Relaxed structures from a DFT study of Mn substituting for Al at the metastable form of the Σ5 (310)[001] symmetric tilt grain boundary in θ-CuAl2

They can include metastable forms and reference structures, such as a clean host or a free molecule. Learned potentials proposed many of the starting structures, and made any amorphous part.

A periodic cell (Al63Cu32Mn, net moment 3.7 μB), relaxed in r2SCAN:
96
Lattice="12.0028 0 0 0 12.0028 0 0 0 9.5995" pbc="T T T"
Al 2.027 0.967 0.005
Al 8.032 0.953 0.004
Al 5.058 2.029 0.007
Al 11.011 2.019 0.004
Mn 0.893 3.906 0.009
Al 6.948 3.951 0.004
Al 3.917 5.016 0.006
Al 9.958 5.041 0.003
Al 2.003 6.93 0.004
Al 8.025 6.949 0.002
Al 5.023 8.034 0.003
Al 11.021 8.069 0.005
Al 6.935 9.948 0.003
Al 0.94 9.961 0.003
Al 3.938 11.04 0.003
Al 9.943 11.044 0.005
Cu 3.028 2.97 1.21
Cu 8.986 2.997 1.206
Cu 5.976 5.99 1.204
Cu 11.962 6.04 1.209
Cu 2.978 8.989 1.203
Cu 8.974 9.003 1.205
Cu 5.992 11.986 1.204
Cu 11.988 11.999 1.206
Al 3.955 0.945 2.406
Al 9.937 0.946 2.406
Al 6.955 2.036 2.409
Al 0.959 2.07 2.383
Al 5.046 3.945 2.41
Al 11.062 3.971 2.383
Al 2.005 5.016 2.362
Al 8.032 5.043 2.4
Al 3.922 6.934 2.409
Al 9.936 6.965 2.407
Al 6.936 8.039 2.407
Al 0.934 8.058 2.411
Al 5.027 9.95 2.405
Al 11.026 9.967 2.41
Al 2.03 11.045 2.401
Al 8.033 11.044 2.405
Cu 11.997 0.025 3.601
Cu 3.006 2.998 3.607
Cu 9.016 3.009 3.601
Cu 5.986 5.997 3.605
Cu 11.99 6.016 3.607
Cu 2.986 8.999 3.604
Cu 8.986 9.002 3.605
Cu 5.991 11.998 3.604
Al 2.04 0.966 4.804
Al 8.041 0.961 4.802
Al 5.052 2.042 4.804
Al 11.062 2.073 4.802
Al 0.979 3.989 4.807
Al 6.959 3.955 4.803
Al 3.941 5.045 4.804
Al 9.958 5.054 4.803
Al 2.032 6.954 4.804
Al 8.031 6.955 4.807
Al 5.029 8.039 4.805
Al 11.035 8.061 4.805
Al 0.943 9.972 4.803
Al 6.94 9.951 4.803
Al 3.942 11.045 4.804
Al 9.948 11.056 4.803
Cu 11.999 0.024 6.005
Cu 3.004 2.999 6.004
Cu 9.015 3.01 6.005
Cu 5.987 5.995 6.003
Cu 11.991 6.016 6.003
Cu 2.984 9 6.003
Cu 8.986 9.004 6.004
Cu 5.992 11.996 6.002
Al 3.953 0.942 7.2
Al 9.937 0.947 7.198
Al 6.956 2.035 7.195
Al 0.958 2.069 7.227
Al 5.045 3.946 7.199
Al 11.061 3.97 7.226
Al 8.031 5.043 7.209
Al 3.923 6.936 7.198
Al 9.935 6.966 7.201
Al 6.937 8.037 7.204
Al 0.934 8.057 7.199
Al 5.028 9.947 7.202
Al 11.028 9.967 7.198
Al 2.029 11.043 7.206
Al 8.033 11.045 7.202
Al 2.002 5.016 7.252
Cu 3.03 2.968 8.4
Cu 8.987 2.997 8.399
Cu 5.974 5.989 8.406
Cu 11.958 6.041 8.4
Cu 2.979 8.988 8.404
Cu 8.976 9.004 8.403
Cu 5.99 11.988 8.403
Cu 11.987 11.998 8.399

A periodic cell (Al111Cu56Mn, net moment 3.6 μB), relaxed in r2SCAN with the first 24 atoms held:
168
Lattice="9.5995 0 0 -2.3999 9.4891 0 0 0 26.8257" pbc="T T T"
Al 3.6 2.923 0.104
Al 8.4 2.923 0.104
Al -1.199 8.609 0.603
Al 3.6 8.609 0.603
Al 1.2 2.203 1.254
Al 6 2.203 1.254
Cu 0.021 4.552 1.333
Cu 2.38 4.552 1.333
Cu 4.82 4.552 1.333
Cu 7.179 4.552 1.333
Al 3.6 0.436 1.421
Al 8.4 0.436 1.421
Al 1.2 6.786 1.358
Al 6 6.786 1.358
Al 1.2 6.831 25.486
Al 6 6.831 25.486
Al 1.2 3.562 25.773
Al 6 3.562 25.773
Cu 0.025 1.041 26.032
Cu 2.376 1.041 26.032
Cu 4.824 1.041 26.032
Cu 7.175 1.041 26.032
Al -1.199 5.928 26.422
Al 3.6 5.928 26.422
Al 3.589 2.862 2.874
Al 8.389 2.863 2.874
Al -1.202 6.097 2.89
Al 3.597 6.098 2.888
Cu -0.004 8.318 2.976
Cu 2.395 8.313 2.979
Cu 4.796 8.319 2.974
Cu 7.195 8.313 2.98
Al 1.188 0.978 3.525
Al 5.987 0.978 3.527
Al 1.191 4.272 3.552
Al 5.991 4.274 3.551
Al 1.185 6.724 4.644
Al 5.985 6.724 4.644
Al 3.586 0.332 4.715
Al 8.388 0.332 4.714
Cu -0.022 2.604 5.057
Cu 2.383 2.6 5.057
Cu 4.779 2.607 5.056
Cu 7.184 2.601 5.058
Al -1.219 4.853 5.304
Al 3.579 4.854 5.302
Al -1.212 8.031 5.285
Al 3.587 8.031 5.281
Al 1.171 0.94 6.55
Al 5.97 0.942 6.544
Al 1.176 4.185 6.663
Al 5.975 4.186 6.663
Cu -0.027 6.414 6.914
Cu 2.372 6.422 6.906
Cu 4.773 6.417 6.908
Cu 7.173 6.418 6.912
Al 1.17 8.651 7.14
Al 5.964 8.651 7.138
Al 3.569 2.377 7.276
Al 8.373 2.378 7.278
Al 3.565 4.793 8.495
Al 8.364 4.788 8.509
Al -1.233 7.995 8.495
Al 3.564 7.988 8.504
Cu -0.043 0.718 8.77
Cu 2.371 0.724 8.771
Cu 4.758 0.725 8.762
Cu 7.169 0.724 8.759
Al 1.16 2.969 9.053
Al 5.967 2.969 9.056
Al 1.173 6.135 9.166
Al 5.961 6.135 9.167
Al 1.159 8.571 10.349
Al 8.363 2.231 10.441
Al 5.968 8.573 10.351
Al 3.558 2.215 10.46
Cu 2.366 4.479 10.742
Cu 4.751 4.48 10.742
Cu -0.045 4.493 10.77
Cu 7.162 4.488 10.771
Al 1.161 0.371 10.933
Al 5.963 0.38 10.922
Al -1.236 6.806 10.861
Al 3.566 6.828 10.899
Al 1.158 2.685 12.084
Al 5.942 2.685 12.09
Al 1.202 5.93 12.381
Al 5.921 5.922 12.387
Cu -0.016 8.475 12.625
Cu 2.33 8.511 12.604
Cu 4.799 8.505 12.601
Cu 7.146 8.47 12.627
Al 3.551 3.65 12.989
Al 8.353 3.584 13.007
Mn 3.562 6.548 13.495
Al -1.235 6.578 13.535
Al 3.565 0.918 14.003
Al 8.375 0.898 14.018
Al 1.233 7.263 14.643
Al 5.893 7.263 14.643
Al 1.16 2.679 14.789
Al 5.977 2.676 14.786
Cu -0.024 4.925 14.762
Cu 2.33 4.888 14.785
Cu 4.797 4.884 14.778
Cu 7.151 4.929 14.764
Al -1.23 9.044 14.84
Al 3.563 9.026 14.787
Al 3.573 6.586 16.24
Al 3.573 3.353 16.317
Al 8.362 3.367 16.317
Al -1.225 6.628 16.288
Cu 2.372 1.149 16.396
Cu 4.773 1.133 16.381
Cu 7.168 1.138 16.381
Cu -0.029 1.161 16.4
Al 1.163 8.484 16.923
Al 5.986 8.487 16.918
Al 1.157 5.199 16.979
Al 5.981 5.194 16.98
Al 1.175 2.744 18.058
Al 5.983 2.733 18.052
Al -1.227 9.143 18.128
Al 3.576 9.137 18.12
Cu 2.385 6.875 18.449
Cu 4.775 6.88 18.45
Cu -0.022 6.884 18.478
Cu 7.182 6.879 18.473
Al 3.581 1.448 18.69
Al 8.376 1.445 18.696
Al 3.587 4.631 18.705
Al 8.385 4.635 18.716
Al 1.197 8.542 19.956
Al 5.988 8.542 19.955
Al 1.189 5.303 20.073
Al 5.982 5.302 20.07
Cu -0.009 3.071 20.319
Cu 2.391 3.077 20.316
Cu 4.792 3.069 20.311
Cu 7.19 3.074 20.317
Al 1.196 0.842 20.544
Al 5.997 0.837 20.536
Al -1.211 7.124 20.691
Al 3.59 7.127 20.677
Al 3.596 1.494 21.885
Al 8.394 1.494 21.888
Al 3.6 4.715 21.899
Al 8.4 4.714 21.905
Cu -0.008 8.777 22.179
Cu 2.404 8.778 22.179
Cu 4.792 8.774 22.177
Cu 7.204 8.78 22.182
Al 1.199 6.531 22.461
Al 5.999 6.529 22.459
Al 1.198 3.373 22.572
Al 5.996 3.371 22.57
Al 1.2 0.943 23.76
Al 6 0.941 23.759
Al -1.199 7.287 23.867
Al 3.604 7.289 23.868
Al 3.603 2.706 24.242
Al 8.401 2.705 24.242
Cu -0.005 5.025 24.17
Cu 2.409 5.023 24.167
Cu 4.794 5.024 24.168
Cu 7.209 5.023 24.168
Al 1.199 9.15 24.341
Al 5.998 9.149 24.341

A periodic cell (Al111Cu56Mn, net moment 3.6 μB), relaxed in r2SCAN with the first 24 atoms held:
168
Lattice="9.5995 0 0 -2.3999 9.4891 0 0 0 26.8257" pbc="T T T"
Al 3.6 2.923 0.104
Al 8.4 2.923 0.104
Al -1.199 8.609 0.603
Al 3.6 8.609 0.603
Al 1.2 2.203 1.254
Al 6 2.203 1.254
Cu 0.021 4.552 1.333
Cu 2.38 4.552 1.333
Cu 4.82 4.552 1.333
Cu 7.179 4.552 1.333
Al 3.6 0.436 1.421
Al 8.4 0.436 1.421
Al 1.2 6.786 1.358
Al 6 6.786 1.358
Al 1.2 6.831 25.486
Al 6 6.831 25.486
Al 1.2 3.562 25.773
Al 6 3.562 25.773
Cu 0.025 1.041 26.032
Cu 2.376 1.041 26.032
Cu 4.824 1.041 26.032
Cu 7.175 1.041 26.032
Al -1.199 5.928 26.422
Al 3.6 5.928 26.422
Al 3.591 2.861 2.874
Al 8.388 2.861 2.875
Al -1.201 6.095 2.89
Al 3.597 6.095 2.89
Cu -0.004 8.316 2.974
Cu 2.396 8.311 2.978
Cu 4.795 8.316 2.973
Cu 7.195 8.31 2.975
Al 1.188 0.972 3.524
Al 5.987 0.974 3.526
Al 1.192 4.265 3.552
Al 5.99 4.265 3.552
Al 1.186 6.719 4.637
Al 5.985 6.72 4.636
Al 3.588 0.324 4.716
Al 8.388 0.325 4.714
Cu -0.02 2.595 5.055
Cu 2.384 2.591 5.057
Cu 4.779 2.596 5.057
Cu 7.183 2.592 5.058
Al -1.219 4.841 5.3
Al 3.581 4.843 5.299
Al -1.213 8.023 5.279
Al 3.587 8.026 5.281
Al 1.172 0.931 6.547
Al 5.971 0.933 6.55
Al 1.177 4.173 6.662
Al 5.975 4.174 6.665
Cu -0.026 6.402 6.904
Cu 2.374 6.408 6.901
Cu 4.774 6.405 6.903
Cu 7.173 6.407 6.899
Al 1.17 8.638 7.138
Al 5.968 8.64 7.137
Al 3.573 2.358 7.277
Al 8.373 2.359 7.275
Al 3.571 4.77 8.494
Al 8.361 4.769 8.495
Al -1.235 7.981 8.482
Al 3.568 7.986 8.482
Cu -0.039 0.705 8.768
Cu 2.373 0.704 8.77
Cu 4.761 0.707 8.777
Cu 7.17 0.712 8.771
Al 1.166 2.954 9.047
Al 5.964 2.965 9.059
Al 1.169 6.112 9.153
Al 5.97 6.116 9.157
Al 5.966 8.547 10.339
Al 3.566 2.216 10.44
Al 8.359 2.214 10.439
Al 1.169 8.539 10.351
Cu -0.046 4.466 10.747
Cu 2.368 4.467 10.744
Cu 4.757 4.487 10.769
Cu 7.166 4.481 10.772
Al 1.171 0.336 10.93
Al 5.963 0.352 10.942
Al -1.231 6.784 10.85
Al 3.568 6.787 10.851
Al 1.156 2.661 12.054
Al 5.949 2.684 12.078
Al 1.166 5.89 12.384
Al 5.965 5.938 12.421
Cu -0.006 8.42 12.616
Cu 2.345 8.421 12.62
Cu 4.792 8.453 12.592
Cu 7.146 8.455 12.596
Al 3.537 3.539 12.999
Al 8.369 3.522 13.01
Al -1.273 6.569 13.548
Al 3.607 6.572 13.553
Al 3.574 0.839 14.014
Al 8.372 0.834 14.029
Cu -0.014 4.915 14.732
Cu 2.346 4.919 14.738
Cu 4.78 4.862 14.734
Cu 7.149 4.867 14.737
Al 1.166 7.26 14.659
Mn 5.967 7.263 14.724
Al 5.981 2.643 14.774
Al 1.162 2.673 14.761
Al -1.266 9.018 14.827
Al 3.61 9.019 14.832
Al 3.562 3.357 16.297
Al 8.373 3.371 16.305
Al -1.257 6.601 16.276
Al 3.606 6.603 16.277
Cu 2.368 1.138 16.373
Cu 4.774 1.135 16.386
Cu -0.025 1.164 16.4
Cu 7.171 1.156 16.412
Al 5.968 5.218 16.944
Al 1.173 8.495 16.931
Al 1.172 5.21 16.952
Al 5.972 8.505 16.951
Al 1.182 2.761 18.045
Al 5.975 2.768 18.044
Al -1.226 9.163 18.151
Al 3.573 9.154 18.152
Cu -0.027 6.89 18.453
Cu 2.384 6.882 18.451
Cu 4.776 6.885 18.485
Cu 7.183 6.884 18.481
Al 3.579 1.455 18.69
Al 8.379 1.458 18.696
Al 3.589 4.636 18.697
Al 8.38 4.642 18.704
Al 1.191 8.546 19.959
Al 5.992 8.552 19.961
Al 1.185 5.314 20.062
Al 5.982 5.306 20.073
Cu -0.009 3.084 20.312
Cu 2.389 3.088 20.313
Cu 4.79 3.08 20.308
Cu 7.19 3.087 20.314
Al 1.195 0.854 20.552
Al 5.997 0.853 20.552
Al -1.203 7.13 20.692
Al 3.58 7.133 20.692
Al 3.595 1.504 21.885
Al 8.396 1.504 21.888
Al 3.598 4.718 21.905
Al 8.4 4.72 21.907
Cu -0.007 8.784 22.181
Cu 2.404 8.788 22.185
Cu 4.791 8.782 22.181
Cu 7.204 8.785 22.184
Al 1.199 6.534 22.456
Al 5.998 6.536 22.463
Al 1.196 3.375 22.571
Al 5.995 3.38 22.569
Al 1.2 0.949 23.761
Al 5.999 0.951 23.76
Al -1.196 7.29 23.866
Al 3.601 7.291 23.866
Al 3.603 2.709 24.243
Al 8.402 2.709 24.242
Cu -0.005 5.028 24.17
Cu 2.408 5.026 24.169
Cu 4.794 5.028 24.171
Cu 7.208 5.025 24.169
Al 1.199 9.151 24.342
Al 5.998 9.153 24.342

A periodic cell (Al111Cu56Mn, net moment 3.9 μB), relaxed in r2SCAN with the first 24 atoms held:
168
Lattice="9.5995 0 0 -2.3999 9.4891 0 0 0 26.8257" pbc="T T T"
Al 3.6 2.923 0.104
Al 8.4 2.923 0.104
Al -1.199 8.609 0.603
Al 3.6 8.609 0.603
Al 1.2 2.203 1.254
Al 6 2.203 1.254
Cu 0.021 4.552 1.333
Cu 2.38 4.552 1.333
Cu 4.82 4.552 1.333
Cu 7.179 4.552 1.333
Al 3.6 0.436 1.421
Al 8.4 0.436 1.421
Al 1.2 6.786 1.358
Al 6 6.786 1.358
Al 1.2 6.831 25.486
Al 6 6.831 25.486
Al 1.2 3.562 25.773
Al 6 3.562 25.773
Cu 0.025 1.041 26.032
Cu 2.376 1.041 26.032
Cu 4.824 1.041 26.032
Cu 7.175 1.041 26.032
Al -1.199 5.928 26.422
Al 3.6 5.928 26.422
Al 3.588 2.86 2.878
Al 8.387 2.858 2.877
Al -1.202 6.092 2.89
Al 3.597 6.09 2.894
Cu -0.005 8.312 2.972
Cu 2.395 8.305 2.976
Cu 4.795 8.31 2.973
Cu 7.195 8.307 2.978
Al 1.186 0.969 3.523
Al 5.985 0.969 3.524
Al 1.191 4.259 3.555
Al 5.989 4.262 3.556
Al 1.183 6.712 4.638
Al 5.983 6.715 4.642
Al 3.586 0.318 4.712
Al 8.384 0.32 4.71
Cu -0.022 2.589 5.06
Cu 2.382 2.584 5.062
Cu 4.776 2.589 5.062
Cu 7.179 2.585 5.061
Al 3.579 4.827 5.306
Al 8.375 4.832 5.298
Al -1.214 8.009 5.281
Al 3.585 8.008 5.28
Al 1.172 0.919 6.543
Al 5.964 0.916 6.54
Al 1.172 4.136 6.7
Al 5.971 4.139 6.704
Cu -0.03 6.373 6.905
Cu 2.368 6.378 6.902
Cu 4.77 6.382 6.907
Cu 7.167 6.385 6.907
Al 1.165 8.614 7.119
Al 5.964 8.621 7.12
Al 3.57 2.338 7.29
Al 8.369 2.353 7.278
Al 8.356 4.747 8.5
Al 3.562 4.756 8.512
Al -1.236 7.98 8.455
Al 3.562 7.974 8.458
Cu -0.046 0.698 8.745
Cu 7.168 0.698 8.743
Cu 2.374 0.681 8.752
Cu 4.75 0.674 8.75
Al 1.251 2.903 9.132
Al 5.867 2.902 9.128
Al 1.166 6.095 9.158
Al 5.959 6.111 9.165
Al 1.16 8.539 10.321
Al 5.961 8.556 10.337
Al 8.356 2.217 10.424
Cu -0.052 4.483 10.754
Cu 2.371 4.469 10.775
Cu 4.74 4.469 10.77
Cu 7.159 4.478 10.751
Al -1.236 6.8 10.827
Al 3.557 6.796 10.831
Al 1.145 0.376 10.899
Al 5.973 0.373 10.897
Mn 3.555 1.911 10.875
Al 1.138 2.691 12.085
Al 5.96 2.687 12.083
Al 1.161 5.969 12.343
Al 5.957 5.952 12.356
Cu -0.013 8.514 12.604
Cu 2.337 8.514 12.61
Cu 4.784 8.494 12.605
Cu 7.138 8.492 12.607
Al 3.549 3.643 12.989
Al 8.348 3.604 12.997
Al -1.236 6.615 13.51
Al 3.557 6.618 13.513
Al 3.57 0.935 14.009
Al 8.368 0.915 14.017
Cu -0.023 4.983 14.744
Cu 2.338 4.976 14.734
Cu 4.783 4.969 14.728
Cu 7.145 4.986 14.75
Al 1.161 7.334 14.656
Al 5.956 7.329 14.656
Al 1.147 2.748 14.79
Al 5.985 2.745 14.788
Al -1.235 9.095 14.825
Al 3.564 9.092 14.83
Al 3.568 3.431 16.3
Al 8.366 3.426 16.299
Al -1.225 6.678 16.281
Al 3.572 6.664 16.278
Cu -0.03 1.207 16.392
Cu 2.373 1.207 16.374
Cu 4.77 1.211 16.38
Cu 7.171 1.202 16.391
Al 1.176 8.544 16.936
Al 5.974 8.543 16.934
Al 1.17 5.255 16.958
Al 5.964 5.252 16.958
Al 1.181 2.801 18.045
Al 5.978 2.798 18.049
Al -1.224 9.19 18.122
Al 3.574 9.19 18.125
Cu -0.022 6.923 18.468
Cu 2.383 6.917 18.464
Cu 4.778 6.923 18.465
Cu 7.183 6.918 18.465
Al 3.579 1.492 18.685
Al 8.379 1.49 18.692
Al 3.587 4.67 18.708
Al 8.384 4.671 18.708
Al 1.193 8.584 19.954
Al 5.993 8.582 19.957
Al 1.186 5.337 20.07
Al 5.984 5.336 20.069
Cu -0.008 3.103 20.31
Cu 2.391 3.109 20.312
Cu 4.792 3.102 20.311
Cu 7.192 3.11 20.316
Al 1.198 0.87 20.543
Al 5.999 0.871 20.544
Al -1.209 7.153 20.686
Al 3.591 7.154 20.684
Al 3.596 1.519 21.883
Al 8.397 1.519 21.884
Al -1.199 4.739 21.903
Al 3.602 4.74 21.902
Cu -0.007 8.799 22.176
Cu 2.405 8.802 22.179
Cu 4.793 8.799 22.178
Cu 7.205 8.801 22.181
Al 1.202 6.551 22.464
Al 5.997 6.55 22.463
Al 1.198 3.389 22.567
Al 5.998 3.39 22.569
Al 1.201 0.957 23.759
Al 6 0.957 23.759
Al -1.196 7.303 23.867
Al 3.602 7.303 23.866
Al 3.602 2.715 24.243
Al 8.402 2.714 24.243
Cu -0.004 5.034 24.168
Cu 2.409 5.032 24.167
Cu 4.795 5.034 24.169
Cu 7.209 5.033 24.167
Al 1.199 9.153 24.34
Al 5.999 9.153 24.341

A periodic cell (Al111Cu56Mn, net moment 3.5 μB), relaxed in r2SCAN with the first 24 atoms held:
168
Lattice="9.5995 0 0 -2.3999 9.4891 0 0 0 26.8257" pbc="T T T"
Al 3.6 2.923 0.104
Al 8.4 2.923 0.104
Al -1.199 8.609 0.603
Al 3.6 8.609 0.603
Al 1.2 2.203 1.254
Al 6 2.203 1.254
Cu 0.021 4.552 1.333
Cu 2.38 4.552 1.333
Cu 4.82 4.552 1.333
Cu 7.179 4.552 1.333
Al 3.6 0.436 1.421
Al 8.4 0.436 1.421
Al 1.2 6.786 1.358
Al 6 6.786 1.358
Al 1.2 6.831 25.486
Al 6 6.831 25.486
Al 1.2 3.562 25.773
Al 6 3.562 25.773
Cu 0.025 1.041 26.032
Cu 2.376 1.041 26.032
Cu 4.824 1.041 26.032
Cu 7.175 1.041 26.032
Al -1.199 5.928 26.422
Al 3.6 5.928 26.422
Al 3.586 2.863 2.877
Al 8.387 2.861 2.874
Al -1.202 6.096 2.891
Al 3.597 6.099 2.887
Cu -0.005 8.319 2.974
Cu 2.395 8.314 2.974
Cu 4.795 8.32 2.969
Cu 7.195 8.313 2.977
Al 1.185 0.978 3.53
Al 5.985 0.98 3.526
Al 1.187 4.27 3.552
Al 5.991 4.271 3.552
Al 1.179 6.726 4.635
Al 5.987 6.725 4.636
Al 3.588 0.332 4.708
Al 8.383 0.333 4.708
Cu -0.025 2.605 5.06
Cu 2.38 2.6 5.067
Cu 4.775 2.605 5.065
Cu 7.181 2.601 5.062
Al 3.576 4.849 5.3
Al -1.223 4.853 5.311
Al -1.215 8.026 5.283
Al 3.584 8.03 5.276
Al 5.967 0.936 6.546
Al 1.166 0.938 6.553
Al 1.175 4.177 6.678
Al 5.969 4.183 6.67
Cu -0.026 6.408 6.92
Cu 2.367 6.411 6.888
Cu 4.771 6.408 6.891
Cu 7.166 6.415 6.917
Al 1.168 8.653 7.116
Al 5.963 8.655 7.116
Al 3.562 2.389 7.295
Al 8.374 2.376 7.284
Al 3.565 8.016 8.425
Al 3.56 4.795 8.535
Al 8.362 4.781 8.514
Al -1.238 8.001 8.462
Cu -0.048 0.701 8.782
Cu 2.37 0.701 8.778
Cu 4.753 0.725 8.762
Cu 7.17 0.731 8.762
Al 1.166 2.954 9.08
Al 5.955 2.968 9.065
Al 1.189 6.116 9.169
Al 5.936 6.107 9.17
Al 5.941 8.541 10.362
Al 1.182 8.55 10.364
Al 3.56 2.201 10.453
Al 8.355 2.206 10.456
Mn 3.565 6.887 10.72
Cu 2.365 4.45 10.795
Cu 4.747 4.44 10.798
Cu 7.162 4.449 10.78
Cu -0.053 4.469 10.778
Al -1.242 6.797 10.795
Al 1.158 0.346 10.944
Al 5.962 0.317 10.929
Al 5.951 2.633 12.084
Al 1.138 2.67 12.084
Al 5.953 6.15 12.124
Al 1.171 6.176 12.102
Cu -0.02 8.461 12.637
Cu 7.148 8.45 12.638
Cu 2.348 8.472 12.667
Cu 4.782 8.466 12.662
Al 8.341 3.501 13.038
Al 3.553 3.463 13.052
Al 3.559 6.386 13.272
Al -1.233 6.491 13.454
Al 3.578 0.825 14.069
Al 8.362 0.833 14.057
Al 1.194 7.193 14.618
Al 5.931 7.198 14.621
Cu 4.773 4.903 14.745
Al 1.173 2.669 14.788
Al 5.967 2.672 14.788
Cu -0.019 4.892 14.753
Cu 2.355 4.903 14.752
Cu 7.146 4.903 14.759
Al -1.234 9 14.848
Al 3.568 8.99 14.856
Al 3.569 3.362 16.32
Al 8.368 3.36 16.321
Al -1.225 6.594 16.271
Al 3.573 6.59 16.256
Cu -0.028 1.14 16.392
Cu 2.373 1.133 16.395
Cu 4.774 1.145 16.406
Cu 7.171 1.142 16.4
Al 1.18 8.465 16.892
Al 5.971 8.468 16.894
Al 1.176 5.196 16.96
Al 5.963 5.199 16.96
Al 1.182 2.741 18.048
Al 5.98 2.747 18.05
Al -1.224 9.13 18.124
Al 3.576 9.129 18.125
Cu -0.019 6.874 18.461
Cu 2.384 6.869 18.462
Cu 4.778 6.876 18.465
Cu 7.182 6.872 18.458
Al 3.58 1.438 18.698
Al 8.38 1.44 18.695
Al 3.587 4.629 18.714
Al 8.387 4.63 18.712
Al 1.194 8.533 19.957
Al 5.993 8.536 19.957
Al 1.187 5.297 20.073
Al 5.987 5.299 20.073
Cu -0.006 3.064 20.312
Cu 2.393 3.07 20.317
Cu 4.794 3.065 20.314
Cu 7.192 3.072 20.317
Al 1.2 0.832 20.539
Al 6.001 0.834 20.543
Al -1.21 7.125 20.682
Al 3.592 7.123 20.686
Al 3.598 1.488 21.886
Al 8.398 1.49 21.886
Al 3.601 4.711 21.901
Al 8.401 4.713 21.9
Cu -0.006 8.771 22.18
Cu 2.406 8.775 22.184
Cu 4.794 8.773 22.181
Cu 7.206 8.777 22.182
Al 1.201 6.525 22.459
Al 6.001 6.529 22.459
Al 1.198 3.372 22.569
Al 5.998 3.372 22.569
Al 1.201 0.941 23.759
Al 6.001 0.941 23.759
Al -1.197 7.285 23.866
Al 3.604 7.284 23.867
Al 3.603 2.703 24.242
Al 8.401 2.703 24.242
Cu -0.005 5.022 24.169
Cu 2.41 5.021 24.168
Cu 4.796 5.022 24.168
Cu 7.209 5.021 24.166
Al 1.199 9.149 24.342
Al 5.999 9.149 24.341
